Relaxed crystal structures

Li3As (P63/mmc), relaxed in r2SCAN+rVV10:
{"group": "P6_3/mmc", "cell": {"a": 4.343, "c": 7.751}, "sites": [["Li", "2b", 0, 0, 0.25], ["Li", "4f", "1/3", "2/3", 0.5848], ["As", "2c", "1/3", "2/3", 0.25]]}

LiSrLaAs2 (P63mc), relaxed in r2SCAN+rVV10:
{"group": "P6_3mc", "cell": {"a": 4.45, "c": 15.19}, "sites": [["As", "2a", 0, 0, 0], ["As", "2b", "1/3", "2/3", 0.2364], ["La", "2b", "1/3", "2/3", 0.6034], ["Sr", "2b", "1/3", "2/3", 0.8811], ["Li", "2a", 0, 0, 0.2418]]}

CaLa2As2Te (P3m1), relaxed in r2SCAN+rVV10:
{"group": "P3m1", "cell": {"a": 4.41, "c": 10.815}, "sites": [["Te", "1a", 0, 0, 0], ["La", "1b", "1/3", "2/3", 0.1897], ["As", "1c", "2/3", "1/3", 0.34], ["La", "1a", 0, 0, 0.5178], ["As", "1b", "1/3", "2/3", 0.6669], ["Ca", "1c", "2/3", "1/3", 0.8167]]}

AcAs (P63/mmc), relaxed in r2SCAN+rVV10:
{"group": "P6_3/mmc", "cell": {"a": 4.454, "c": 7.835}, "sites": [["Ac", "2a", 0, 0, 0], ["As", "2c", "1/3", "2/3", 0.25]]}

AcAs (Pm-3m), relaxed in r2SCAN+rVV10:
{"group": "Pm-3m", "cell": {"a": 3.853}, "sites": [["Ac", "1a", 0, 0, 0], ["As", "1b", 0.5, 0.5, 0.5]]}
